Relaxed structures from a DFT study of these cases:
- (1-ethyl-1,4-cyclohexadiene)(ethylbenzene)ruthenium adsorbed on a full inhibitor layer of acetic acid (bound by AcOH + NH2* → C2H3O2* + NH3; 4.3 per nm²) on amorphous Si3N4 with 4.3 NH2 and 4.3 NH per nm²
- the reaction [C2H3O2]* + Ru(PhEt)(Et-chd) → [C2H3O2]Ru(PhEt)* + Et-chd (Ru(PhEt)(Et-chd) = (1-ethyl-1,4-cyclohexadiene)(ethylbenzene)ruthenium) at a full inhibitor layer of acetic acid (bound by AcOH + NH2* → C2H3O2* + NH3; 4.3 per nm²) on amorphous Si3N4 with 4.3 NH2 and 4.3 NH per nm²
- the reaction Ru(PhEt)(Et-chd) → Ru(PhEt)* + Et-chd (Ru(PhEt)(Et-chd) = (1-ethyl-1,4-cyclohexadiene)(ethylbenzene)ruthenium) at a full inhibitor layer of acetic acid (bound by AcOH + NH2* → C2H3O2* + NH3; 4.3 per nm²) on amorphous Si3N4 with 4.3 NH2 and 4.3 NH per nm²
- the reaction N-H* + Ru(PhEt)(Et-chd) → N-Ru(Et-chd)(PhEt·H)* (Ru(PhEt)(Et-chd) = (1-ethyl-1,4-cyclohexadiene)(ethylbenzene)ruthenium) at a full inhibitor layer of acetic acid (bound by AcOH + NH2* → C2H3O2* + NH3; 4.3 per nm²) on amorphous Si3N4 with 4.3 NH2 and 4.3 NH per nm²
- (1-ethyl-1,4-cyclohexadiene)(ethylbenzene)ruthenium adsorbed on a full inhibitor layer of acetic acid (bound by AcOH + NH2* → C2H3O2* + NH3; 4.3 per nm²), less one molecule per cell, on amorphous Si3N4 with 4.3 NH2 and 4.3 NH per nm²
- the reaction Ru(PhEt)(Et-chd) → Ru(PhEt)* + Et-chd (Ru(PhEt)(Et-chd) = (1-ethyl-1,4-cyclohexadiene)(ethylbenzene)ruthenium) at a full inhibitor layer of acetic acid (bound by AcOH + NH2* → C2H3O2* + NH3; 4.3 per nm²), less one molecule per cell, on amorphous Si3N4 with 4.3 NH2 and 4.3 NH per nm²
- the reaction N-H* + Ru(PhEt)(Et-chd) → N-Ru(Et-chd)(PhEt·H)* (Ru(PhEt)(Et-chd) = (1-ethyl-1,4-cyclohexadiene)(ethylbenzene)ruthenium) at a full inhibitor layer of acetic acid (bound by AcOH + NH2* → C2H3O2* + NH3; 4.3 per nm²), less one molecule per cell, on amorphous Si3N4 with 4.3 NH2 and 4.3 NH per nm²

They can include metastable forms and reference structures, such as a clean host or a free molecule. Learned potentials proposed many of the starting structures, and made any amorphous part.

A slab (C24H54N42O8RuSi31), relaxed in r2SCAN+rVV10 with the first 39 atoms held:
160
Lattice="10.7284 0 0 0.5929 10.8538 0 0 0 30" pbc="T T F"
H 2.188 4.547 6
H 5.754 2.33 6.18
H 10.494 4.261 6.169
H 3.997 7.335 6.398
H 6.981 8.052 6.418
H 3.483 2.948 6.589
H 6.258 10.457 6.727
H 5.228 4.859 6.786
Si 1.007 4.577 6.898
H 1.956 8.568 7.009
H 10.335 1.802 7.178
N 3.734 6.919 7.282
Si 5.192 1.868 7.478
N 3.711 2.662 7.536
N 8.811 6.255 7.483
H 2.967 10.382 7.474
N 5.474 0.144 7.553
H 8.732 0.884 7.606
H 11.187 8.916 7.608
N 0.959 6.191 7.706
Si 7.428 7.49 7.714
N 8.138 0.096 7.828
Si 4.791 5.75 7.882
Si 2.231 7.385 7.867
N 10.335 8.554 8.019
N 1.193 3.546 8.275
Si 10.277 6.88 8.401
N 3.258 10.443 8.433
Si 10.619 2.415 8.501
N 6.178 6.616 8.522
Si 6.697 0.455 8.707
N 6.376 2.136 8.839
Si 2.889 3.427 8.774
Si 9.291 9.658 8.783
Si 8.696 4.95 8.914
N 7.897 8.588 8.904
N 9.094 3.269 8.985
N 3.942 4.813 9.137
N 2.371 7.853 9.543
Si 2.257 0.796 9.616
N 0.537 1.144 9.571
Si 3.476 9.263 9.637
Si 7.489 3.033 9.84
N 9.803 5.959 9.785
N 7.274 4.742 9.892
N 3.085 2.261 9.988
N 4.973 8.642 10.023
Si 6.631 8.918 10.029
Si 6.42 6.2 10.212
N 7.105 10.528 10.337
N 9.646 10.517 10.314
Si 3.937 5.088 10.832
N 3.403 10.561 10.813
Si 10.519 0.273 10.909
Si 1.968 7.07 11.108
N 7.041 7.59 11.075
N 5.011 6.291 11.241
N 2.307 5.342 11.276
Si 10.041 5.751 11.449
N 7.751 2.464 11.469
Si 8.428 10.31 11.501
Si 3.666 2.45 11.605
N 4.666 3.79 11.634
Si 4.698 7.945 11.635
N 0.952 9.687 11.625
N 11.111 7.057 11.745
N 10.535 4.113 11.807
N 3.031 8 12.147
N 4.738 1.252 12.176
N 10.465 1.374 12.281
Si 9.407 2.797 12.308
Si 1.451 4.231 12.318
Si 4.358 10.708 12.265
Si 10.638 8.564 12.439
N 8.952 8.84 12.374
Si 6.438 1.701 12.488
N 2.221 2.69 12.548
N 8.738 6.025 12.516
Si 7.924 7.486 12.502
H 4.894 4.1 12.577
N 5.261 9.286 12.607
N 7.386 0.354 12.878
Si 2.13 9.366 12.854
Si 1.266 1.403 13.216
H 8.49 5.307 13.192
N 2.92 10.844 13.325
H 5.604 9.177 13.551
H 7.778 10.656 13.701
O 6.236 2.657 13.871
N 8.989 3.281 13.879
O 1.369 4.85 13.899
O 6.973 7.59 13.879
N 0.863 8.798 13.879
O 3.593 5.03 14.148
H 8.059 3.283 14.26
H 9.349 0.576 14.448
H 9.638 3.834 14.419
C 2.489 4.933 14.645
H 0.935 8.197 14.69
O 0.894 1.89 14.753
O 7.056 5.543 14.82
C 6.608 6.66 14.797
C 5.787 2.068 15.012
H 10.132 6.616 14.971
O 5.612 0.874 15.098
H 4.629 7.262 15.187
H 9.134 8.902 15.31
C 9.701 0.605 15.478
C 10.64 1.742 15.678
H 4.964 3.879 15.727
C 5.575 7.199 15.733
H 10.816 10.517 15.666
C 9.701 6.899 15.927
C 5.569 3.055 16.106
C 2.222 4.865 16.105
H 5.84 8.202 16.07
C 9.15 8.182 16.118
H 8.864 0.701 16.168
H 1.775 3.894 16.336
H 6.528 3.492 16.392
H 1.487 5.619 16.387
H 2.464 7.54 16.446
H 2.156 10.006 16.443
O 10.61 2.502 16.616
H 5.448 6.53 16.58
H 3.14 5.016 16.667
H 10.221 5.013 16.857
H 5.104 2.566 16.957
C 9.757 5.983 16.998
C 2.063 8.039 17.323
C 8.577 8.494 17.385
C 2.172 9.545 17.433
H 8.154 9.478 17.555
Ru 10.677 7.901 17.737
H 3.081 9.906 17.945
H 11.033 10.704 17.983
H 8.357 3.632 18.132
C 0.883 9.806 18.181
C 9.178 6.281 18.269
C 8.541 7.53 18.421
C 1.859 7.324 18.535
H 2.069 6.261 18.595
H 7.124 4.575 18.988
C 8.126 4.147 19.067
C 9.167 5.234 19.344
H 10.158 4.774 19.402
H 8.103 7.792 19.378
C 0.668 9.098 19.389
C 1.772 8.144 19.803
H 8.118 3.402 19.865
H 9.596 10.109 19.935
H 2.714 8.633 20.108
H 8.976 5.709 20.31
C 10.436 9.608 20.427
H 1.437 7.523 20.638
H 0.191 0.59 20.848
H 10.021 8.766 20.992
C 11.121 10.58 21.39
H 1.23 10.1 21.901
H 9.834 0.086 22.152

A slab (C24H54N42O8RuSi31), relaxed in r2SCAN+rVV10 with the first 39 atoms held:
160
Lattice="10.7284 0 0 0.5929 10.8538 0 0 0 30" pbc="T T F"
H 2.188 4.547 6
H 5.754 2.33 6.18
H 10.494 4.261 6.169
H 3.997 7.335 6.398
H 6.981 8.052 6.417
H 3.483 2.948 6.589
H 6.258 10.457 6.727
H 5.228 4.859 6.786
Si 1.007 4.577 6.898
H 1.956 8.568 7.009
H 10.335 1.802 7.178
N 3.734 6.919 7.282
Si 5.192 1.868 7.478
N 3.711 2.662 7.536
N 8.811 6.255 7.483
H 2.967 10.382 7.474
N 5.474 0.144 7.553
H 8.732 0.884 7.606
H 11.187 8.916 7.608
N 0.959 6.191 7.706
Si 7.428 7.49 7.714
N 8.138 0.096 7.828
Si 4.791 5.75 7.882
Si 2.231 7.385 7.867
N 10.335 8.554 8.019
N 1.193 3.546 8.275
Si 10.277 6.88 8.401
N 3.258 10.443 8.433
Si 10.619 2.415 8.501
N 6.178 6.616 8.522
Si 6.697 0.455 8.707
N 6.376 2.136 8.839
Si 2.889 3.427 8.774
Si 9.291 9.658 8.783
Si 8.696 4.95 8.914
N 7.897 8.588 8.904
N 9.094 3.269 8.985
N 3.942 4.813 9.137
N 2.371 7.853 9.543
Si 2.257 0.795 9.614
N 0.536 1.137 9.563
Si 3.481 9.262 9.637
Si 7.495 3.032 9.833
N 9.801 5.959 9.786
N 7.271 4.74 9.884
N 3.08 2.263 9.992
N 4.977 8.641 10.03
Si 6.638 8.918 10.037
Si 6.422 6.199 10.214
N 7.104 10.53 10.345
N 9.642 10.506 10.319
Si 3.934 5.093 10.827
N 3.408 10.562 10.812
Si 10.519 0.261 10.899
Si 1.96 7.075 11.106
N 7.046 7.587 11.08
N 5.01 6.292 11.238
N 2.305 5.345 11.276
N 7.769 2.457 11.451
Si 10.028 5.748 11.451
Si 8.424 10.32 11.519
Si 3.666 2.454 11.607
N 4.66 3.794 11.627
Si 4.7 7.942 11.642
N 0.953 9.679 11.625
N 11.102 7.057 11.744
N 10.524 4.11 11.811
N 4.738 1.262 12.193
N 3.029 7.995 12.152
N 10.476 1.359 12.265
Si 9.414 2.778 12.31
Si 1.443 4.232 12.308
Si 4.366 10.709 12.262
Si 10.628 8.564 12.439
N 8.944 8.846 12.389
Si 6.445 1.73 12.481
N 8.712 6 12.507
Si 7.925 7.478 12.512
N 2.22 2.7 12.554
H 4.915 4.099 12.564
N 5.264 9.286 12.609
N 7.385 0.381 12.89
Si 2.127 9.359 12.856
Si 1.265 1.394 13.189
H 8.616 5.331 13.271
N 2.923 10.839 13.321
H 5.6 9.167 13.554
O 6.286 2.79 13.78
H 7.863 10.726 13.756
N 9.019 3.287 13.895
O 1.33 4.929 13.86
O 6.917 7.519 13.852
N 0.851 8.796 13.883
O 3.537 5.09 14.215
H 9.823 3.592 14.434
H 8.477 2.668 14.48
C 2.393 5.275 14.589
H 0.926 8.123 14.632
O 0.741 1.831 14.702
C 5.949 2.309 15
H 3.342 2.678 15.042
C 7.048 6.905 15.059
H 9.567 0.043 15.239
O 5.658 1.15 15.179
H 5.014 6.407 15.338
O 8.061 6.36 15.414
H 8.404 9.141 15.381
H 3.058 1.067 15.656
C 2.846 2.118 15.84
C 1.387 2.397 15.751
H 5.234 4.126 15.801
C 5.78 7.005 15.842
C 2.045 5.903 15.902
H 2.431 6.926 15.917
H 5.423 8.037 15.853
C 8.834 0.086 16.036
C 5.989 3.374 16.045
H 6.958 3.879 16.028
H 0.975 5.896 16.088
C 8.419 9.94 16.112
H 1.721 10.166 16.314
O 0.767 3.086 16.522
H 2.549 5.359 16.702
H 11.13 8.065 16.74
H 3.233 2.433 16.805
H 9.63 1.925 16.865
H 5.931 6.647 16.858
C 8.872 1.16 16.971
H 5.796 2.94 17.022
H 4.156 10.149 16.95
C 7.524 9.954 17.192
H 3.416 8.583 17.33
H 6.78 9.177 17.307
C 2.008 10.236 17.37
H 1.428 0.446 17.63
C 3.409 9.649 17.573
C 11.009 8.397 17.765
Ru 9.607 9.996 18.024
C 7.992 1.176 18.071
C 7.054 0.106 18.191
C 0.986 9.538 18.223
H 9.73 6.755 18.311
H 9.858 3.314 18.549
H 3.727 9.746 18.615
H 7.382 3.077 18.812
C 10.392 7.474 18.796
H 6.403 0.073 19.059
C 8.039 2.254 19.121
C 9.431 2.802 19.411
H 0.39 6.906 19.404
C 9.588 8.506 19.561
H 10.106 1.988 19.682
C 1.038 9.714 19.73
H 7.6 1.849 20.038
H 8.62 8.244 19.976
C 10.285 9.651 20.029
H 1.44 10.701 19.973
H 9.395 3.514 20.237
H 1.653 8.967 20.263
H 9.863 10.268 20.816

A slab (C8H32N42O8Si31), relaxed in r2SCAN+rVV10 with the first 39 atoms held:
121
Lattice="10.7284 0 0 0.5929 10.8538 0 0 0 25" pbc="T T F"
H 2.188 4.547 6
H 5.754 2.33 6.18
H 10.494 4.261 6.169
H 3.997 7.335 6.398
H 6.981 8.052 6.418
H 3.483 2.948 6.589
H 6.258 10.457 6.727
H 5.228 4.859 6.786
Si 1.007 4.577 6.898
H 1.956 8.568 7.009
H 10.335 1.802 7.179
N 3.734 6.919 7.282
Si 5.192 1.868 7.478
N 3.711 2.662 7.536
N 8.811 6.255 7.483
H 2.967 10.382 7.474
N 5.474 0.144 7.553
H 8.732 0.884 7.606
H 11.187 8.916 7.608
N 0.959 6.191 7.706
Si 7.428 7.49 7.714
N 8.138 0.096 7.828
Si 4.791 5.75 7.882
Si 2.231 7.385 7.867
N 10.335 8.554 8.019
N 1.193 3.546 8.275
Si 10.277 6.88 8.401
N 3.258 10.443 8.433
Si 10.619 2.415 8.501
N 6.178 6.616 8.522
Si 6.697 0.455 8.707
N 6.376 2.136 8.839
Si 2.889 3.427 8.774
Si 9.291 9.658 8.783
Si 8.696 4.95 8.914
N 7.897 8.588 8.904
N 9.094 3.269 8.985
N 3.942 4.813 9.137
N 2.371 7.853 9.543
Si 2.259 0.797 9.613
N 0.539 1.136 9.557
Si 3.481 9.262 9.637
Si 7.496 3.032 9.832
N 9.8 5.96 9.785
N 7.27 4.74 9.883
N 3.078 2.266 9.998
N 4.978 8.643 10.027
Si 6.639 8.919 10.037
Si 6.422 6.199 10.214
N 7.104 10.533 10.346
N 9.644 10.511 10.316
Si 3.932 5.092 10.828
N 3.41 10.564 10.81
Si 10.523 0.261 10.895
Si 1.961 7.075 11.109
N 7.041 7.588 11.083
N 5.009 6.29 11.235
N 2.305 5.345 11.285
N 7.771 2.455 11.447
Si 10.028 5.75 11.45
Si 8.428 10.326 11.517
Si 3.663 2.454 11.617
N 4.655 3.796 11.635
Si 4.703 7.941 11.637
N 0.958 9.679 11.618
N 11.102 7.059 11.745
N 10.524 4.111 11.81
N 3.033 7.996 12.149
N 4.739 1.262 12.206
N 10.482 1.361 12.256
Si 9.42 2.777 12.304
Si 1.441 4.234 12.32
Si 4.368 10.707 12.258
Si 10.632 8.569 12.44
N 8.949 8.851 12.379
Si 6.449 1.735 12.482
N 8.707 6.001 12.5
Si 7.929 7.486 12.509
N 2.22 2.701 12.57
H 4.916 4.105 12.568
N 5.268 9.285 12.606
N 7.393 0.389 12.894
Si 2.13 9.359 12.853
Si 1.265 1.387 13.193
H 8.618 5.339 13.269
N 2.929 10.837 13.317
H 5.571 9.15 13.561
H 7.855 10.717 13.747
O 6.273 2.816 13.763
N 9.023 3.273 13.896
O 1.303 4.92 13.871
O 6.93 7.53 13.859
N 0.857 8.799 13.88
O 3.494 5.177 14.293
H 9.831 3.584 14.424
H 8.531 2.609 14.477
C 2.333 5.31 14.631
H 0.931 8.135 14.635
O 0.721 1.79 14.703
C 6.033 2.39 15.02
H 3.312 2.422 15.085
C 7.209 7.068 15.105
O 5.879 1.221 15.294
O 8.287 6.637 15.421
H 5.156 6.693 15.519
H 5.195 4.206 15.711
C 1.326 2.273 15.814
H 2.963 0.905 15.875
C 2.787 1.979 15.936
H 6.938 4.09 15.91
C 1.899 5.873 15.948
H 0.894 6.288 15.897
C 6.005 3.526 15.989
C 6.01 7.181 15.995
H 5.759 8.238 16.121
H 2.623 6.608 16.297
O 0.677 2.895 16.614
H 1.859 5.051 16.667
H 3.177 2.379 16.867
H 5.866 3.156 17.001
H 6.217 6.739 16.965

A slab (C8H32N42O8Si31), relaxed in r2SCAN+rVV10 with the first 39 atoms held:
121
Lattice="10.7284 0 0 0.5929 10.8538 0 0 0 25" pbc="T T F"
H 2.188 4.547 6
H 5.754 2.33 6.18
H 10.494 4.261 6.169
H 3.997 7.335 6.398
H 6.981 8.052 6.418
H 3.483 2.948 6.589
H 6.258 10.457 6.727
H 5.228 4.859 6.786
Si 1.007 4.577 6.898
H 1.956 8.568 7.009
H 10.335 1.802 7.179
N 3.734 6.919 7.282
Si 5.192 1.868 7.478
N 3.711 2.662 7.536
N 8.811 6.255 7.483
H 2.967 10.382 7.474
N 5.474 0.144 7.553
H 8.732 0.884 7.606
H 11.187 8.916 7.608
N 0.959 6.191 7.706
Si 7.428 7.49 7.714
N 8.138 0.096 7.828
Si 4.791 5.75 7.882
Si 2.231 7.385 7.867
N 10.335 8.554 8.019
N 1.193 3.546 8.275
Si 10.277 6.88 8.401
N 3.258 10.443 8.433
Si 10.619 2.415 8.501
N 6.178 6.616 8.522
Si 6.697 0.455 8.707
N 6.376 2.136 8.839
Si 2.889 3.427 8.774
Si 9.291 9.658 8.783
Si 8.696 4.95 8.914
N 7.897 8.588 8.904
N 9.094 3.269 8.985
N 3.942 4.813 9.137
N 2.371 7.853 9.543
Si 2.261 0.795 9.616
N 0.54 1.14 9.562
Si 3.484 9.261 9.635
Si 7.492 3.035 9.838
N 9.796 5.962 9.786
N 7.27 4.742 9.881
N 3.079 2.266 9.998
N 4.979 8.634 10.023
Si 6.637 8.918 10.035
Si 6.421 6.197 10.212
N 7.104 10.53 10.341
N 9.643 10.518 10.313
Si 3.934 5.09 10.83
N 3.418 10.56 10.81
Si 10.519 0.27 10.898
Si 1.967 7.069 11.105
N 7.051 7.582 11.079
N 5.013 6.289 11.241
N 2.308 5.341 11.285
Si 10.041 5.739 11.444
N 7.755 2.484 11.467
Si 8.425 10.319 11.511
Si 3.667 2.453 11.616
N 4.658 3.796 11.638
Si 4.699 7.94 11.637
N 0.961 9.686 11.614
N 11.11 7.053 11.742
N 10.524 4.102 11.805
N 3.033 7.996 12.146
N 4.742 1.261 12.198
N 10.482 1.364 12.268
Si 9.4 2.761 12.332
Si 1.437 4.229 12.32
Si 4.376 10.707 12.26
Si 10.642 8.567 12.425
N 8.962 8.849 12.366
Si 6.45 1.731 12.507
N 8.718 5.998 12.502
Si 7.946 7.489 12.495
N 2.225 2.701 12.572
H 4.906 4.103 12.576
N 5.265 9.278 12.605
Si 2.135 9.364 12.845
N 7.355 0.351 12.873
Si 1.27 1.388 13.191
N 2.931 10.839 13.316
H 8.784 5.518 13.394
H 5.675 9.18 13.522
O 6.223 2.778 13.815
H 7.985 10.775 13.783
N 8.948 3.026 13.943
O 1.311 4.921 13.871
O 7.006 7.575 13.889
N 0.863 8.792 13.872
H 8.2 3.656 14.177
O 3.505 5.154 14.289
C 2.346 5.276 14.635
H 0.963 8.106 14.604
O 0.716 1.792 14.699
H 9.641 2.962 14.675
C 5.973 2.267 15.042
C 6.989 6.798 14.993
H 3.281 2.506 15.145
O 5.81 1.083 15.231
O 7.798 5.927 15.208
H 4.921 6.847 15.374
H 2.985 0.917 15.805
C 1.302 2.234 15.836
H 5.208 4.093 15.805
H 0.944 6.267 15.931
C 5.842 7.144 15.885
C 2.768 1.975 15.952
C 1.92 5.788 15.977
C 5.929 3.325 16.094
H 5.804 8.221 16.055
H 6.902 3.816 16.158
H 2.674 6.456 16.389
H 1.807 4.929 16.645
O 0.63 2.803 16.657
H 5.926 6.611 16.829
H 3.133 2.316 16.916
H 5.669 2.885 17.051

A slab (C8H32N42O8Si31), relaxed in r2SCAN+rVV10 with the first 39 atoms held:
121
Lattice="10.7284 0 0 0.5929 10.8538 0 0 0 25" pbc="T T F"
H 2.188 4.547 6
H 5.754 2.33 6.18
H 10.494 4.261 6.169
H 3.997 7.335 6.398
H 6.981 8.052 6.418
H 3.483 2.948 6.589
H 6.258 10.457 6.727
H 5.228 4.859 6.786
Si 1.007 4.577 6.898
H 1.956 8.568 7.009
H 10.335 1.802 7.179
N 3.734 6.919 7.282
Si 5.192 1.868 7.478
N 3.711 2.662 7.536
N 8.811 6.255 7.483
H 2.967 10.382 7.474
N 5.474 0.144 7.553
H 8.732 0.884 7.606
H 11.187 8.916 7.608
N 0.959 6.191 7.706
Si 7.428 7.49 7.714
N 8.138 0.096 7.828
Si 4.791 5.75 7.882
Si 2.231 7.385 7.867
N 10.335 8.554 8.019
N 1.193 3.546 8.275
Si 10.277 6.88 8.401
N 3.258 10.443 8.433
Si 10.619 2.415 8.501
N 6.178 6.616 8.522
Si 6.697 0.455 8.707
N 6.376 2.136 8.839
Si 2.889 3.427 8.774
Si 9.291 9.658 8.783
Si 8.696 4.95 8.914
N 7.897 8.588 8.904
N 9.094 3.269 8.985
N 3.942 4.813 9.137
N 2.371 7.853 9.543
Si 2.26 0.795 9.616
N 0.54 1.139 9.562
Si 3.484 9.26 9.635
Si 7.492 3.034 9.837
N 9.796 5.963 9.787
N 7.27 4.742 9.882
N 3.08 2.265 9.997
N 4.979 8.635 10.024
Si 6.638 8.918 10.036
Si 6.421 6.197 10.212
N 7.105 10.531 10.341
N 9.644 10.517 10.314
Si 3.934 5.09 10.829
N 3.418 10.56 10.81
Si 10.519 0.27 10.899
Si 1.967 7.07 11.106
N 7.052 7.582 11.079
N 5.012 6.29 11.239
N 2.308 5.341 11.285
Si 10.04 5.739 11.444
N 7.755 2.483 11.466
Si 8.425 10.319 11.512
Si 3.666 2.453 11.614
N 4.658 3.796 11.637
Si 4.699 7.94 11.638
N 0.961 9.686 11.615
N 11.11 7.053 11.742
N 10.524 4.101 11.802
N 3.033 7.996 12.147
N 4.742 1.261 12.198
N 10.482 1.364 12.268
Si 9.401 2.762 12.33
Si 1.437 4.229 12.317
Si 4.375 10.707 12.26
Si 10.643 8.567 12.426
N 8.964 8.85 12.368
Si 6.449 1.731 12.505
N 8.717 5.997 12.503
Si 7.947 7.49 12.494
N 2.225 2.701 12.57
H 4.905 4.101 12.575
N 5.265 9.279 12.605
Si 2.135 9.364 12.847
N 7.351 0.35 12.873
Si 1.27 1.389 13.191
N 2.932 10.839 13.317
H 8.812 5.545 13.407
H 5.676 9.181 13.521
O 6.225 2.783 13.809
H 8.001 10.786 13.788
N 8.948 3.029 13.942
O 1.307 4.924 13.865
O 7.002 7.568 13.884
N 0.863 8.793 13.873
H 8.203 3.665 14.166
O 3.498 5.162 14.29
C 2.337 5.297 14.627
H 0.962 8.109 14.608
O 0.72 1.8 14.699
H 9.648 2.989 14.669
C 5.992 2.283 15.043
C 7.041 6.828 15.014
H 3.289 2.524 15.125
O 5.833 1.101 15.247
O 7.912 6.025 15.254
H 4.969 6.763 15.384
H 2.99 0.945 15.809
C 1.311 2.268 15.823
H 5.231 4.115 15.798
C 2.777 2.005 15.94
H 0.9 6.26 15.907
C 5.87 7.12 15.895
C 1.907 5.849 15.952
H 5.768 8.195 16.046
C 5.959 3.352 16.084
H 6.933 3.844 16.136
H 2.625 6.585 16.307
O 0.644 2.858 16.632
H 1.871 5.021 16.665
H 5.979 6.61 16.848
H 3.146 2.359 16.898
H 5.712 2.921 17.05

A slab (C16H42N42O8RuSi31), relaxed in r2SCAN+rVV10 with the first 39 atoms held:
140
Lattice="10.7284 0 0 0.5929 10.8538 0 0 0 30" pbc="T T F"
H 2.188 4.547 6
H 5.754 2.33 6.18
H 10.494 4.261 6.169
H 3.997 7.335 6.398
H 6.981 8.052 6.417
H 3.483 2.948 6.589
H 6.258 10.457 6.727
H 5.228 4.859 6.786
Si 1.007 4.577 6.898
H 1.956 8.568 7.009
H 10.335 1.802 7.178
N 3.734 6.919 7.282
Si 5.192 1.868 7.478
N 3.711 2.662 7.536
N 8.811 6.255 7.483
H 2.967 10.382 7.474
N 5.474 0.144 7.553
H 8.732 0.884 7.606
H 11.187 8.916 7.608
N 0.959 6.191 7.706
Si 7.428 7.49 7.714
N 8.138 0.096 7.828
Si 4.791 5.75 7.882
Si 2.231 7.385 7.867
N 10.335 8.554 8.019
N 1.193 3.546 8.275
Si 10.277 6.88 8.401
N 3.258 10.443 8.433
Si 10.619 2.415 8.501
N 6.178 6.616 8.522
Si 6.697 0.455 8.707
N 6.376 2.136 8.839
Si 2.889 3.427 8.774
Si 9.291 9.658 8.783
Si 8.696 4.95 8.914
N 7.897 8.588 8.904
N 9.094 3.269 8.985
N 3.942 4.813 9.137
N 2.371 7.853 9.543
N 0.539 1.13 9.545
Si 2.26 0.793 9.616
Si 3.488 9.257 9.629
Si 7.489 3.039 9.84
N 9.798 5.969 9.793
N 7.269 4.747 9.877
N 3.063 2.271 10.009
N 4.979 8.624 10.01
Si 6.634 8.921 10.03
Si 6.42 6.199 10.212
N 7.099 10.531 10.343
N 9.64 10.507 10.306
Si 3.933 5.083 10.831
N 3.422 10.552 10.805
Si 10.507 0.277 10.879
Si 1.975 7.064 11.103
N 7.03 7.593 11.091
N 5.013 6.281 11.24
N 2.306 5.337 11.285
N 7.75 2.512 11.474
Si 10.049 5.752 11.454
Si 8.421 10.31 11.508
Si 3.653 2.449 11.631
N 4.643 3.792 11.649
Si 4.722 7.936 11.634
N 0.959 9.707 11.629
N 10.531 4.119 11.821
N 0.398 7.064 11.764
N 3.043 7.991 12.139
N 4.749 1.26 12.175
N 10.466 1.382 12.223
Si 9.395 2.779 12.32
Si 1.442 4.23 12.335
N 8.974 8.838 12.346
Si 4.39 10.707 12.253
Si 10.646 8.584 12.425
Si 6.452 1.72 12.502
N 8.723 6.007 12.506
Si 7.946 7.492 12.501
N 2.206 2.687 12.606
H 4.889 4.103 12.586
N 5.252 9.276 12.609
Si 2.169 9.371 12.816
N 7.316 0.311 12.866
Si 1.241 1.349 13.168
N 2.945 10.841 13.293
H 8.709 5.46 13.361
H 5.836 9.249 13.431
H 7.818 0.152 13.742
O 6.23 2.74 13.829
N 8.95 3.034 13.933
O 1.357 4.934 13.886
O 7.014 7.604 13.89
N 0.906 8.783 13.903
H 8.136 3.572 14.177
O 3.572 5.036 14.247
H 1.084 7.947 14.448
C 2.431 5.204 14.632
O 0.61 1.551 14.695
H 9.64 3.021 14.672
C 6.858 6.771 14.944
C 5.828 2.22 15.015
O 5.546 1.052 15.149
O 7.528 5.781 15.109
H 4.833 7.263 15.298
H 7.738 10.056 15.436
Ru 10.908 10.298 15.423
H 3.236 2.29 15.53
H 9.201 7.965 15.522
C 1.175 2.097 15.836
H 5.136 4.067 15.791
H 2.749 0.634 15.863
C 5.774 7.247 15.854
C 8.697 10.044 15.943
C 2.091 5.748 15.988
H 2.334 6.816 16.008
C 2.569 1.669 16.139
C 5.79 3.247 16.098
C 9.481 8.864 16.066
H 6.783 3.681 16.231
H 1.043 5.599 16.23
H 5.988 8.269 16.176
H 8.185 1.315 16.395
O 0.539 2.918 16.444
C 8.652 0.347 16.542
H 2.719 5.264 16.735
H 5.688 6.589 16.714
C 10.636 8.787 16.921
H 5.447 2.793 17.023
H 11.153 7.838 17.023
H 2.791 1.85 17.187
C 9.819 0.279 17.369
C 11.097 9.915 17.642
H 10.192 1.2 17.802
H 2.161 9.038 18.382
C 1.46 9.83 18.665
H 2.027 10.766 18.668
H 11.091 8.618 20.095
C 0.915 9.56 20.07
H 10.958 10.353 20.376
H 1.721 9.503 20.805
